Relaxed structures from a DFT study of a free-standing (100) film of 8 cation layers cut from rutile (P42/mnm) SnO2; bare

They can include metastable forms, forms that only their symmetry keeps from distorting, and reference structures, such as a clean host or a free molecule. Many lattices were held, and may come from another functional. Learned potentials proposed many of the starting structures, and made any amorphous part.

A film (16 O and 8 Sn atoms), relaxed in r2SCAN+rVV10:
24
Lattice="3.2005 0 0 0 4.7479 0 0 0 32.8" pbc="T T F"
O 1.598 4.093 7.023
Sn 3.198 4.71 8.05
O 1.598 1.079 8.901
O 3.198 3.377 9.575
Sn 1.598 2.399 10.454
O 3.198 1.456 11.358
O 1.598 3.834 11.924
Sn 3.199 0.021 12.832
O 1.598 0.954 13.746
O 3.199 3.326 14.295
Sn 1.598 2.396 15.21
O 3.199 1.466 16.126
O 1.599 3.84 16.672
Sn 3.199 0.022 17.588
O 1.599 0.952 18.503
O 3.199 3.327 19.052
Sn 1.599 2.395 19.966
O 3.199 1.461 20.874
O 1.599 3.832 21.439
Sn 3.199 0.025 22.343
O 1.599 1.004 23.224
O 3.2 3.454 23.896
Sn 1.599 2.338 24.748
O 3.2 1.724 25.777
